Relaxed point defects in La2Si2O7 (P-1)

Each is one defect in a periodic cell, named by the atoms that it adds and removes. Nearby atoms may have rearranged, and its site needn't be the most stable one. Unless it was free, the lattice is the bulk crystal's, which may come from another functional.

Hf in place of one La atom (HfLa15O56Si16, charge -1), loosely relaxed in r2SCAN:
88
Lattice="6.691 -6.8692 0.002 6.9499 6.8785 -0.0353 0.4012 1.5871 12.4097" pbc="T T T"
O 11.596 0.781 0.042
O 4.727 0.771 0.153
O 2.637 2.345 0.543
O 9.473 2.255 0.602
O 6.991 4.626 0.625
O 6.784 -2.233 0.698
Si 7.906 -1.141 1.173
Si 10.859 1.711 1.208
Si 8.09 5.713 1.16
Si 3.942 1.735 1.261
La 4.59 -1.468 1.643
La 11.57 -1.549 1.618
O 0.319 0.102 1.736
O 7.121 0.137 1.717
La 7.303 -4.401 1.889
O 4.848 -4.023 1.925
La 7.471 2.479 2.033
O 4.933 2.805 1.974
O 8.92 -1.939 2.199
O 9.092 4.947 2.206
O 10.66 0.559 2.319
O 3.54 0.641 2.38
O 6.615 4.46 3.622
O 6.818 -2.287 3.946
O 10.935 -1.49 4.088
O 9.064 2.621 4.104
O 6.669 -5.323 4.189
O 8.963 -4.022 4.229
O 4.414 -1.157 4.163
Hf 8.856 -1.843 4.278
O 8.819 0.066 4.419
La 11.212 1.332 4.436
O 6.729 1.546 4.375
La 4.464 1.41 4.47
La 8.827 4.979 4.626
Si 5.543 4.7 4.81
Si 5.521 -2.089 4.891
Si 7.958 -5.017 5.081
Si 8.211 1.501 5.134
O 4.759 -3.421 5.396
O 2.176 0.56 5.482
O 4.95 3.484 5.663
O 6.247 5.875 5.749
O 6.064 -1.415 6.292
O 8.92 -1.962 6.422
O 7.622 3.493 6.413
O 7.552 -4.236 6.5
O 4.868 0.895 6.893
O 11.683 0.974 6.899
O 9.592 5.014 7.021
Si 5.926 6.538 7.239
Si 8.462 -3.168 7.414
Si 5.807 -0.303 7.464
Si 8.656 3.815 7.611
La 5.158 -3.539 7.832
La 9.471 0.213 7.894
La 5.566 3.095 7.918
La 2.655 0.28 7.987
O 7.267 6.882 8.042
O 9.734 2.708 8.136
O 3.018 2.896 8.071
O 5.015 5.532 8.128
O 7.141 0.252 8.155
O 7.476 -2.764 8.638
O 4.945 -1.095 8.588
O 7.72 4.043 8.936
O 10.359 1.029 9.986
O 3.552 1.119 10.039
O 5.007 -3.345 10.199
O 5.153 3.601 10.277
O 9.097 -1.172 10.437
O 9.236 5.763 10.419
La 6.734 5.881 10.436
La 6.587 -0.947 10.506
O 13.681 1.422 10.543
O 6.785 1.446 10.644
La 9.41 3.174 10.732
La 2.631 3.263 10.661
Si 10.068 -0.069 11.132
Si 6.014 -4.166 11.192
Si 3.255 -0.023 11.153
Si 6.122 2.747 11.291
O 7.155 -3.108 11.713
O 4.59 -0.634 11.812
O 11.42 -0.644 11.792
O 7.283 3.769 11.803
O 9.276 0.827 12.288
O 2.519 0.869 12.341

Hf in place of one La atom (HfLa15O56Si16, charge -3), loosely relaxed in r2SCAN:
88
Lattice="6.691 -6.8692 0.002 6.9499 6.8785 -0.0353 0.4012 1.5871 12.4097" pbc="T T T"
O 4.72 0.708 0.119
O 11.596 0.794 0.072
O 2.665 2.33 0.542
O 6.687 -2.16 0.637
O 9.476 2.207 0.645
O 6.977 4.673 0.646
Si 7.832 -1.102 1.111
Si 3.978 1.7 1.23
Si 8.081 5.755 1.17
Si 10.862 1.672 1.268
La 11.518 -1.632 1.717
La 4.534 -1.475 1.722
O 0.411 0.214 1.691
O 7.124 0.209 1.667
La 7.307 -4.329 1.928
O 5.052 2.735 1.859
O 4.834 -4.038 1.961
La 7.514 2.513 2.047
O 8.778 -1.954 2.128
O 9.038 4.964 2.234
O 10.687 0.51 2.373
O 3.596 0.684 2.418
O 6.44 4.77 3.697
O 10.66 -2.396 3.784
O 6.696 -2.294 3.84
O 9.031 2.677 4.068
O 6.613 -5.462 4.249
O 8.751 -4.056 4.162
Hf 8.775 -1.856 4.236
O 4.32 -1.159 4.172
O 8.79 0.063 4.334
O 6.734 1.608 4.419
La 11.199 1.378 4.504
La 4.467 1.821 4.456
La 8.612 5.087 4.674
Si 5.465 -2.04 4.874
Si 5.246 5.128 4.894
Si 7.891 -5.064 5.107
Si 8.256 1.554 5.131
O 4.81 -3.382 5.486
O 2.244 0.63 5.522
O 5.026 3.743 5.835
O 6.726 5.79 6.077
O 6.133 -1.321 6.197
O 8.892 -2.007 6.401
O 7.755 3.206 6.419
O 7.524 -4.253 6.523
O 4.982 0.995 6.861
O 11.902 1.032 6.983
O 9.575 4.981 7.011
Si 8.464 -3.195 7.417
Si 5.917 -0.23 7.392
Si 6.155 6.602 7.357
Si 8.723 3.73 7.601
La 5.227 -3.536 7.836
La 9.648 0.142 7.794
La 2.772 0.259 7.945
La 5.619 3.198 7.907
O 7.286 0.228 8.089
O 3.026 2.887 8.078
O 9.833 2.684 8.167
O 5.182 5.656 8.287
O 7.406 7.026 8.294
O 5.026 -1.027 8.51
O 7.494 -2.782 8.654
O 7.775 4.023 8.905
O 10.366 0.987 9.973
O 3.543 1.074 10.05
O 5.018 -3.34 10.222
O 5.12 3.616 10.301
O 9.111 -1.223 10.46
La 6.607 -0.914 10.486
O 9.264 5.698 10.486
La 6.762 5.927 10.492
O 6.776 1.474 10.575
O 13.751 1.477 10.667
La 9.422 3.136 10.734
La 2.598 3.211 10.677
Si 10.071 -0.096 11.126
Si 6.024 -4.122 11.249
Si 3.277 -0.062 11.176
Si 6.111 2.751 11.273
O 7.145 -3.035 11.744
O 4.617 -0.661 11.819
O 11.415 -0.637 11.817
O 7.284 3.763 11.781
O 9.228 0.831 12.231
O 2.56 0.84 12.366

Hf in place of one La atom (HfLa15O56Si16, charge -2, atomic moments summing to 0.5 μB), relaxed in r2SCAN:
88
Lattice="6.691 -6.8692 0.002 6.9499 6.8785 -0.0353 0.4012 1.5871 12.4097" pbc="T T T"
O 11.594 0.76 0.055
O 4.709 0.781 0.158
O 9.464 2.236 0.58
O 2.609 2.337 0.556
O 6.992 4.633 0.635
O 6.796 -2.249 0.69
Si 7.912 -1.149 1.151
Si 10.845 1.711 1.209
Si 8.097 5.714 1.167
Si 3.925 1.747 1.265
La 4.625 -1.453 1.639
La 11.563 -1.519 1.596
O 0.335 0.108 1.74
O 7.117 0.124 1.681
La 7.272 -4.412 1.901
O 4.839 -4.003 1.879
La 7.472 2.48 2.027
O 4.912 2.832 1.953
O 8.915 -1.935 2.197
O 9.107 4.947 2.202
O 10.639 0.572 2.33
O 3.545 0.649 2.386
O 6.635 4.498 3.634
O 6.813 -2.291 3.935
O 10.915 -1.527 4.049
O 9.009 2.608 4.131
O 6.673 -5.318 4.189
O 8.966 -4.031 4.232
O 4.434 -1.127 4.16
O 6.686 1.532 4.201
Hf 8.855 -1.868 4.28
O 8.781 0.039 4.469
La 11.176 1.288 4.514
La 4.45 1.433 4.465
La 8.879 4.944 4.638
Si 5.544 4.73 4.803
Si 5.523 -2.079 4.889
Si 7.958 -5.027 5.084
Si 8.103 1.469 5.12
O 4.738 -3.401 5.371
O 2.184 0.553 5.482
O 4.978 3.498 5.656
O 6.144 5.978 5.713
O 6.075 -1.411 6.293
O 8.92 -2.003 6.411
O 7.585 3.72 6.443
O 7.562 -4.264 6.511
O 4.919 0.91 6.886
O 11.839 1.065 7.036
O 9.689 5.012 7.055
Si 5.977 6.556 7.267
Si 8.459 -3.188 7.424
Si 5.843 -0.294 7.475
Si 8.662 3.879 7.63
La 9.446 0.291 7.654
La 5.11 -3.504 7.825
La 5.589 3.119 7.914
La 2.714 0.284 7.997
O 7.367 6.772 8.034
O 9.696 2.714 8.114
O 3.027 2.888 8.078
O 5.071 5.525 8.129
O 7.146 0.2 8.256
O 7.466 -2.794 8.644
O 4.944 -1.069 8.589
O 7.742 4.034 8.982
O 10.274 0.979 9.929
O 3.569 1.107 10.052
O 4.962 -3.377 10.207
O 5.152 3.587 10.277
O 9.252 5.745 10.438
La 6.751 5.875 10.442
O 9.081 -1.252 10.528
La 6.609 -0.942 10.496
O 13.665 1.414 10.531
O 6.817 1.456 10.695
La 9.372 3.101 10.72
La 2.609 3.232 10.667
Si 10.059 -0.1 11.099
Si 5.991 -4.181 11.188
Si 3.269 -0.037 11.161
Si 6.116 2.752 11.306
O 7.128 -3.124 11.709
O 4.608 -0.627 11.827
O 11.433 -0.629 11.759
O 7.261 3.786 11.825
O 9.302 0.81 12.283
O 2.518 0.862 12.34

Hf in place of one La atom (HfLa15O56Si16, atomic moments summing to 0.7 μB), loosely relaxed in r2SCAN:
88
Lattice="6.691 -6.8692 0.002 6.9499 6.8785 -0.0353 0.4012 1.5871 12.4097" pbc="T T T"
O 4.724 0.769 0.186
O 11.624 0.753 0.165
O 9.474 2.269 0.532
O 2.619 2.342 0.569
O 6.913 4.721 0.554
O 6.851 -2.204 0.718
Si 8.073 5.765 1.047
Si 7.94 -1.078 1.205
Si 10.809 1.73 1.247
Si 3.923 1.73 1.285
La 4.7 -1.486 1.679
La 11.484 -1.504 1.674
O 7.133 0.212 1.677
O 0.436 0.136 1.805
La 7.437 2.567 1.887
La 7.322 -4.325 1.969
O 4.819 -4.024 1.969
O 4.908 2.82 1.983
O 9.098 4.917 2.009
O 8.951 -1.766 2.317
O 3.541 0.637 2.424
O 10.493 0.636 2.396
O 6.518 4.548 3.569
O 6.68 -2.409 3.768
O 4.336 -1.215 4.186
O 6.78 1.562 4.188
O 9.071 2.848 4.164
O 6.709 -5.401 4.263
O 8.913 -3.894 4.25
O 10.933 -1.241 4.271
La 8.754 5.392 4.33
Hf 8.8 -1.649 4.417
La 4.468 1.48 4.461
La 11.262 1.473 4.461
Si 5.517 4.775 4.832
Si 5.534 -2.097 4.871
Si 8.113 1.836 5.018
Si 7.978 -4.923 5.11
O 8.998 0.485 5.336
O 2.26 0.683 5.499
O 4.901 -3.377 5.631
O 5.047 3.486 5.661
O 6.43 5.734 5.839
O 6.339 -1.2 5.996
O 7.557 -4.201 6.543
O 8.988 -1.971 6.545
O 7.787 2.576 6.484
O 9.154 4.898 6.67
O 4.908 0.84 6.863
O 11.717 0.851 6.86
Si 5.878 -0.395 7.336
Si 5.998 6.461 7.263
Si 8.512 -3.207 7.477
Si 8.663 3.596 7.476
La 2.718 0.072 7.922
La 9.521 0.092 7.888
La 5.353 -3.84 8.007
La 5.483 2.965 8.019
O 9.891 2.738 8.087
O 3.043 2.796 8.079
O 7.285 6.937 8.095
O 7.15 0.136 8.171
O 5.068 5.486 8.171
O 4.952 -1.337 8.286
O 7.555 -2.834 8.736
O 7.665 3.915 8.724
O 3.625 1.028 9.934
O 10.367 1.008 9.968
O 4.954 -3.272 10.33
O 5.111 3.585 10.308
O 9.095 -1.172 10.435
O 9.243 5.725 10.363
La 6.691 5.913 10.444
La 6.571 -0.952 10.489
O 13.547 1.479 10.491
O 6.765 1.454 10.633
La 2.598 3.204 10.69
La 9.406 3.178 10.675
Si 10.068 -0.073 11.141
Si 3.264 -0.043 11.098
Si 5.974 -4.134 11.281
Si 6.101 2.74 11.311
O 7.147 -3.104 11.761
O 4.576 -0.607 11.84
O 11.416 -0.644 11.808
O 7.266 3.792 11.769
O 2.422 0.92 12.168
O 9.319 0.842 12.309

Nb in place of one Si atom (La16NbO56Si15, charge +1), loosely relaxed in r2SCAN:
88
Lattice="6.691 -6.8692 0.002 6.9499 6.8785 -0.0353 0.4012 1.5871 12.4097" pbc="T T T"
O 4.74 0.739 0.226
O 11.697 0.735 0.226
O 9.479 2.265 0.524
O 6.547 -2.371 0.593
O 2.632 2.297 0.583
O 6.87 4.764 0.565
Nb 7.786 -0.99 0.797
Si 8.038 5.791 1.059
Si 10.76 1.641 1.267
Si 3.921 1.676 1.315
La 11.398 -1.586 1.622
La 4.473 -1.648 1.753
O 6.97 0.249 1.85
O 0.466 0.159 1.867
La 7.471 2.723 1.942
La 7.316 -4.348 1.979
O 8.884 -1.969 2.006
O 4.898 2.769 2.028
O 9.009 4.885 2.035
O 4.74 -4.16 2.098
O 10.298 0.539 2.364
O 3.51 0.579 2.44
O 6.492 4.523 3.536
O 6.352 -2.365 3.623
O 9.027 2.99 4.141
O 8.86 -3.904 4.155
O 10.976 -1.165 4.225
O 6.846 1.505 4.249
O 6.706 -5.421 4.317
O 4.151 -1.194 4.314
La 8.539 -1.432 4.382
La 11.266 1.489 4.424
La 8.647 5.518 4.383
La 4.468 1.453 4.451
Si 5.487 4.783 4.791
Si 5.369 -2.098 4.899
Si 7.982 -4.875 5.12
Si 8.122 2.011 5.071
O 2.277 0.763 5.549
O 9.076 0.752 5.497
O 4.96 3.488 5.577
O 4.87 -3.397 5.7
O 6.445 5.654 5.847
O 6.324 -1.172 5.921
O 7.577 -4.09 6.524
O 7.716 2.793 6.48
O 9.034 -1.886 6.721
O 9.172 5 6.714
O 11.713 0.8 6.785
O 4.899 0.838 6.853
Si 6.008 6.448 7.238
Si 5.874 -0.392 7.318
Si 8.529 -3.172 7.542
Si 8.681 3.696 7.505
La 2.73 0.144 7.929
La 9.526 0.137 7.876
La 5.499 3.024 7.914
La 5.378 -3.996 8.049
O 7.276 7.018 8.044
O 3.054 2.795 8.113
O 9.884 2.771 8.069
O 7.104 0.199 8.187
O 5.143 5.454 8.189
O 5.002 -1.385 8.264
O 7.548 -2.879 8.806
O 7.71 3.952 8.79
O 10.751 0.953 9.743
O 3.646 1.028 9.971
O 5.294 3.323 10.259
O 5.028 -3.308 10.369
La 6.507 -1.091 10.417
O 9.13 -1.037 10.364
O 9.241 5.737 10.365
La 6.743 5.889 10.387
O 13.625 1.432 10.545
La 9.508 3.257 10.638
La 2.693 3.216 10.707
Si 10.284 -0.034 10.933
Si 3.258 -0.042 11.118
O 7.079 1.301 11.193
Si 6.048 -4.183 11.327
Si 6.219 2.669 11.429
O 11.465 -0.786 11.719
O 7.227 -3.139 11.76
O 4.544 -0.669 11.837
O 7.315 3.805 11.843
O 9.681 1.069 12.022
O 2.443 0.914 12.214

Nb in place of one Si atom (La16NbO56Si15, charge -1, atomic moments summing to 1.6 μB), relaxed in r2SCAN:
88
Lattice="6.691 -6.8692 0.002 6.9499 6.8785 -0.0353 0.4012 1.5871 12.4097" pbc="T T T"
O 4.624 0.75 0.068
O 11.594 0.74 0.228
O 9.458 2.372 0.448
O 2.594 2.295 0.523
O 6.902 4.711 0.569
O 6.699 -2.182 0.653
Si 8.05 5.766 1.066
Si 3.9 1.684 1.238
Si 10.66 1.674 1.248
Nb 7.91 -0.777 1.357
La 11.394 -1.584 1.62
La 4.623 -1.527 1.703
O 0.452 0.168 1.799
La 7.347 -4.276 1.931
La 7.394 2.589 1.89
O 4.888 2.775 1.936
O 6.453 0.29 2.019
O 9.055 4.917 2.046
O 4.703 -4.216 2.12
O 9.189 -2.159 2.18
O 10.022 0.589 2.296
O 3.489 0.615 2.387
O 6.534 4.496 3.544
O 6.421 -2.442 3.623
O 8.927 -4.011 4.187
O 11.108 -1.038 4.241
O 9.087 2.983 4.2
O 6.716 -5.456 4.32
O 4.238 -1.169 4.284
O 6.858 1.578 4.299
La 8.718 5.448 4.348
La 8.684 -1.559 4.415
La 4.518 1.444 4.38
La 11.269 1.518 4.395
Si 5.555 4.819 4.795
Si 5.433 -2.103 4.871
Si 8.004 -4.952 5.128
Si 8.161 1.999 5.104
O 9.111 0.736 5.517
O 2.293 0.686 5.568
O 4.939 3.545 5.556
O 4.876 -3.375 5.682
O 6.387 -1.199 5.9
O 6.531 5.65 5.868
O 7.583 -4.115 6.504
O 7.721 2.777 6.506
O 9.217 4.953 6.725
O 9.099 -1.95 6.794
O 4.99 0.844 6.833
O 11.802 0.852 6.783
Si 6.082 6.488 7.233
Si 5.954 -0.401 7.292
Si 8.674 3.68 7.531
Si 8.536 -3.242 7.557
La 2.809 0.083 7.936
La 9.607 0.094 7.895
La 5.48 3.051 7.92
La 5.355 -3.905 8.063
O 7.222 0.11 8.129
O 3.049 2.695 8.096
O 9.864 2.748 8.107
O 7.347 7.012 8.072
O 5.035 -1.369 8.223
O 5.17 5.51 8.156
O 7.554 -2.953 8.819
O 7.675 3.974 8.78
O 10.638 0.942 9.834
O 3.652 0.997 9.976
O 5.113 3.557 10.213
O 4.95 -3.31 10.365
O 9.147 -1.138 10.363
O 9.26 5.695 10.357
La 6.74 5.922 10.42
La 6.611 -0.945 10.531
O 6.809 1.461 10.623
O 13.588 1.475 10.587
La 9.384 3.105 10.685
La 2.605 3.151 10.703
Si 10.194 -0.071 11.032
Si 3.272 -0.088 11.12
Si 5.967 -4.142 11.347
Si 6.071 2.735 11.257
O 7.133 -3.093 11.811
O 4.587 -0.655 11.841
O 11.464 -0.749 11.754
O 7.212 3.781 11.783
O 9.516 0.971 12.089
O 2.428 0.87 12.189

Nb in place of one Si atom (La16NbO56Si15, charge -3), relaxed in r2SCAN:
88
Lattice="6.691 -6.8692 0.002 6.9499 6.8785 -0.0353 0.4012 1.5871 12.4097" pbc="T T T"
O 4.543 0.792 0.009
O 8.365 0.653 0.243
O 11.494 0.783 0.152
O 2.575 2.342 0.533
O 9.663 2.707 0.604
O 6.921 4.616 0.565
O 6.626 -2.457 0.662
Nb 8.034 -1.061 0.951
Si 8.015 5.711 1.071
Si 3.868 1.685 1.23
Si 10.731 1.744 1.299
La 11.357 -1.617 1.521
La 4.696 -1.549 1.708
O 0.305 0.093 1.744
La 7.411 2.272 1.737
O 6.389 0.044 1.944
O 4.906 2.72 1.938
La 7.348 -4.392 1.98
O 9.083 5.025 2.088
O 4.876 -4.268 2.191
O 9.109 -2.168 2.235
O 3.432 0.638 2.386
O 10.202 0.63 2.372
O 6.602 4.425 3.59
O 6.478 -2.503 3.685
O 8.992 -4.01 4.187
O 11.116 -1.115 4.236
O 9.188 2.946 4.223
O 6.809 -5.529 4.334
O 4.286 -1.187 4.298
La 4.589 1.403 4.328
O 6.981 1.448 4.259
La 8.737 5.386 4.342
La 8.651 -1.472 4.37
La 11.334 1.451 4.407
Si 5.577 4.763 4.784
Si 5.467 -2.135 4.888
Si 8.09 -4.968 5.12
Si 8.244 1.959 5.094
O 2.383 0.672 5.558
O 9.189 0.714 5.566
O 4.988 3.476 5.551
O 4.901 -3.398 5.699
O 6.421 -1.23 5.92
O 6.518 5.617 5.881
O 7.628 -4.122 6.471
O 7.756 2.755 6.473
O 9.268 4.914 6.735
O 9.131 -1.922 6.768
O 5.064 0.842 6.821
O 11.85 0.862 6.832
Si 6.126 6.486 7.234
Si 6.009 -0.406 7.3
Si 8.584 -3.233 7.508
Si 8.718 3.63 7.522
La 2.858 0.066 7.919
La 5.522 3.027 7.895
La 5.407 -3.864 8.041
O 3.096 2.692 8.017
O 7.429 6.983 8.019
O 7.288 0.087 8.124
La 9.668 0.082 8.061
O 9.913 2.697 8.086
O 5.057 -1.353 8.212
O 5.211 5.55 8.198
O 7.702 3.935 8.75
O 7.582 -2.981 8.763
O 3.584 1.043 9.949
O 5.047 3.563 10.126
O 10.179 1.037 10.189
O 4.955 -3.22 10.322
O 9.23 -1.314 10.255
O 9.273 5.73 10.335
O 13.342 1.444 10.427
La 6.687 5.904 10.399
La 6.701 -0.946 10.606
O 6.653 1.45 10.552
La 2.626 3.173 10.674
La 9.429 3.254 10.748
Si 3.261 -0.042 11.11
Si 5.989 2.751 11.189
Si 5.898 -4.153 11.285
Si 9.933 -0.174 11.329
O 11.459 -0.767 11.663
O 7.071 3.858 11.681
O 7.154 -3.237 11.753
O 4.618 -0.545 11.784
O 2.359 0.865 12.173

Nb in place of one Si atom (La16NbO56Si15, charge -2, atomic moments summing to 0.8 μB), loosely relaxed in r2SCAN:
88
Lattice="6.691 -6.8692 0.002 6.9499 6.8785 -0.0353 0.4012 1.5871 12.4097" pbc="T T T"
O 4.563 0.778 0.04
O 11.485 0.786 0.16
O 8.449 0.62 0.257
O 2.579 2.341 0.54
O 6.643 -2.436 0.602
O 9.653 2.725 0.609
O 6.939 4.595 0.576
Nb 7.994 -1.058 0.972
Si 8.027 5.707 1.068
Si 3.88 1.7 1.237
Si 10.731 1.765 1.296
La 11.471 -1.581 1.583
La 4.674 -1.551 1.682
O 0.264 0.068 1.725
La 7.437 2.298 1.726
O 6.472 0.016 1.919
O 4.916 2.742 1.941
La 7.33 -4.41 1.957
O 2.141 -1.843 2.13
O 4.88 -4.227 2.164
O 9.125 -2.061 2.199
O 3.452 0.643 2.388
O 10.223 0.663 2.388
O 6.583 4.461 3.569
O 6.501 -2.487 3.67
O 8.991 -4.001 4.169
O 11.114 -1.104 4.235
O 6.967 1.47 4.231
O 9.177 2.947 4.222
O 6.805 -5.515 4.308
O 4.293 -1.186 4.269
La 4.577 1.408 4.339
La 8.666 -1.503 4.425
La 11.323 1.473 4.415
La 8.753 5.382 4.361
Si 5.578 4.777 4.79
Si 5.478 -2.122 4.867
Si 8.085 -4.961 5.102
Si 8.228 1.956 5.086
O 2.371 0.677 5.549
O 4.98 3.491 5.547
O 9.165 0.703 5.556
O 4.908 -3.384 5.681
O 6.424 -1.216 5.909
O 6.52 5.62 5.888
O 7.628 -4.112 6.455
O 7.744 2.752 6.467
O 9.259 4.911 6.743
O 9.132 -1.93 6.787
O 5.051 0.846 6.816
O 11.836 0.856 6.826
Si 6.117 6.487 7.242
Si 5.999 -0.399 7.29
Si 8.572 -3.242 7.519
Si 8.705 3.622 7.523
La 2.846 0.07 7.914
La 5.51 3.035 7.895
La 5.392 -3.866 8.013
O 3.083 2.686 8.034
O 7.415 6.993 8.029
O 7.27 0.09 8.132
La 9.649 0.09 8.053
O 9.904 2.689 8.082
O 5.062 -1.352 8.216
O 5.203 5.552 8.21
O 7.56 -2.994 8.767
O 7.692 3.924 8.754
O 3.594 1.03 9.951
O 5.073 3.53 10.149
O 9.215 -1.324 10.247
O 10.178 1.021 10.188
O 4.972 -3.238 10.315
O 9.247 5.734 10.333
La 6.664 5.882 10.413
La 6.625 -1.005 10.525
O 13.352 1.411 10.469
O 6.692 1.397 10.632
La 2.628 3.158 10.681
La 9.436 3.253 10.741
Si 3.251 -0.053 11.106
Si 6.014 2.718 11.217
Si 5.903 -4.171 11.294
Si 9.914 -0.196 11.303
O 11.428 -0.722 11.736
O 7.099 3.831 11.699
O 7.152 -3.24 11.755
O 4.605 -0.576 11.775
O 2.37 0.866 12.177

Nb in place of one Si atom (La16NbO56Si15, atomic moments summing to 0.9 μB), loosely relaxed in r2SCAN:
88
Lattice="6.691 -6.8692 0.002 6.9499 6.8785 -0.0353 0.4012 1.5871 12.4097" pbc="T T T"
O 4.755 0.724 0.205
O 11.719 0.747 0.258
O 9.47 2.248 0.524
O 6.546 -2.343 0.574
O 2.654 2.276 0.557
O 6.835 4.81 0.591
Nb 7.769 -0.851 0.797
Si 8.029 5.815 1.068
Si 10.757 1.648 1.28
Si 3.935 1.655 1.301
La 11.266 -1.612 1.563
La 4.537 -1.643 1.745
La 7.358 -4.251 1.947
O 0.545 0.218 1.877
La 7.432 2.734 1.935
O 8.894 -1.987 2.038
O 6.904 0.247 1.973
O 4.892 2.764 2.019
O 9.008 4.883 2.018
O 4.728 -4.148 2.109
O 3.54 0.561 2.431
O 10.272 0.556 2.375
O 6.507 4.52 3.536
O 6.341 -2.403 3.652
O 9.03 3.011 4.149
O 8.877 -3.908 4.169
O 10.99 -1.148 4.218
O 6.702 -5.416 4.327
La 8.537 -1.415 4.312
O 4.158 -1.192 4.336
O 6.838 1.552 4.283
La 8.659 5.534 4.348
La 4.473 1.446 4.43
La 11.278 1.496 4.418
Si 5.495 4.793 4.776
Si 5.368 -2.104 4.924
Si 7.985 -4.876 5.118
Si 8.135 2.027 5.081
O 9.085 0.761 5.49
O 2.279 0.758 5.55
O 4.96 3.5 5.563
O 4.856 -3.395 5.73
O 6.456 5.662 5.836
O 6.328 -1.175 5.935
O 7.57 -4.099 6.524
O 7.726 2.788 6.498
O 9.03 -1.895 6.712
O 9.172 4.988 6.72
O 11.718 0.808 6.782
O 4.908 0.835 6.854
Si 6.013 6.455 7.226
Si 5.88 -0.397 7.333
Si 8.521 -3.178 7.535
Si 8.679 3.695 7.527
La 2.745 0.123 7.922
La 9.522 0.122 7.864
La 5.502 3.027 7.905
O 7.28 7.016 8.039
La 5.368 -3.992 8.073
O 3.05 2.791 8.104
O 9.873 2.768 8.108
O 7.109 0.195 8.198
O 5.147 5.448 8.16
O 4.992 -1.384 8.269
O 7.541 -2.891 8.803
O 7.695 3.954 8.797
O 10.778 0.893 9.721
O 3.618 1.005 9.963
O 5.268 3.294 10.233
O 9.131 -1.067 10.331
O 4.996 -3.314 10.395
O 9.243 5.696 10.372
La 6.765 5.903 10.384
La 6.527 -1.062 10.485
O 13.612 1.453 10.538
La 2.684 3.191 10.696
La 9.451 3.173 10.687
Si 10.301 -0.091 10.92
Si 3.238 -0.063 11.118
O 7.136 1.372 11.15
Si 6.036 -4.172 11.34
Si 6.214 2.697 11.407
O 11.478 -0.9 11.662
O 7.223 -3.129 11.75
O 4.533 -0.662 11.838
O 7.275 3.856 11.837
O 9.793 0.99 12.048
O 2.413 0.905 12.191

Nb in place of one Si atom (La16NbO56Si15, charge +2, atomic moments summing to 0.9 μB), loosely relaxed in r2SCAN:
88
Lattice="6.691 -6.8692 0.002 6.9499 6.8785 -0.0353 0.4012 1.5871 12.4097" pbc="T T T"
O 11.534 0.694 0.15
O 4.758 0.737 0.212
O 2.651 2.361 0.442
O 6.809 -2.142 0.549
O 9.45 2.311 0.566
O 6.991 4.642 0.576
Si 7.859 -1.043 1.149
Si 8.116 5.718 1.058
Si 3.907 1.735 1.25
Si 10.763 1.692 1.26
La 4.66 -1.51 1.706
O 0.347 0.068 1.747
La 11.608 -1.505 1.831
La 7.339 -4.286 1.902
O 4.827 -4.109 1.971
O 8.982 -1.891 1.982
O 7.092 0.098 1.958
La 7.454 2.521 1.969
O 4.911 2.785 2
O 9.124 4.949 2.076
O 10.389 0.613 2.414
O 3.444 0.665 2.378
O 6.4 -2.39 3.584
O 6.523 4.501 3.608
O 8.898 -3.912 4.129
O 6.731 -5.42 4.205
O 9.035 2.942 4.162
O 4.232 -1.117 4.251
O 11.049 -1.128 4.298
O 6.83 1.514 4.285
La 8.584 -1.436 4.366
La 4.448 1.506 4.414
La 11.282 1.515 4.434
La 8.74 5.416 4.409
Si 5.413 -2.062 4.839
Si 5.543 4.798 4.882
Si 7.993 -4.899 5.056
Si 8.115 1.987 5.11
O 2.274 0.735 5.517
O 9.08 0.731 5.53
O 4.836 -3.337 5.629
O 4.968 3.517 5.651
O 6.368 -1.185 5.89
O 6.516 5.669 5.913
O 7.55 -4.103 6.442
O 7.7 2.787 6.504
O 9.05 -1.934 6.732
O 4.966 0.866 6.831
O 11.787 0.859 6.81
O 9.234 4.935 6.756
Si 5.934 -0.375 7.272
Si 6.071 6.5 7.278
Si 8.493 -3.23 7.505
Si 8.658 3.662 7.55
La 9.582 0.084 7.838
La 2.798 0.113 7.893
La 5.327 -3.855 7.954
La 5.456 3.046 7.966
O 7.199 0.123 8.132
O 2.999 2.718 8.095
O 9.832 2.708 8.142
O 7.348 7.013 8.107
O 5.023 -1.345 8.221
O 5.152 5.545 8.227
O 7.474 -2.972 8.751
O 7.672 3.985 8.807
O 10.625 0.953 9.941
O 3.692 0.971 9.962
O 9.036 -1.334 10.196
O 4.974 -3.319 10.318
O 5.061 3.576 10.309
La 6.466 -1.061 10.406
O 9.268 5.7 10.393
La 6.806 5.929 10.392
O 6.712 1.471 10.57
O 13.638 1.456 10.601
La 2.476 3.02 10.643
La 9.45 3.264 10.692
Si 3.306 -0.085 11.126
Si 5.96 -4.169 11.32
Nb 10.062 -0.185 11.256
Si 6.05 2.753 11.305
O 7.103 -3.109 11.81
O 7.273 3.725 11.782
O 4.593 -0.691 11.858
O 11.629 -0.809 11.985
O 2.471 0.883 12.195
O 9.083 1.177 12.247
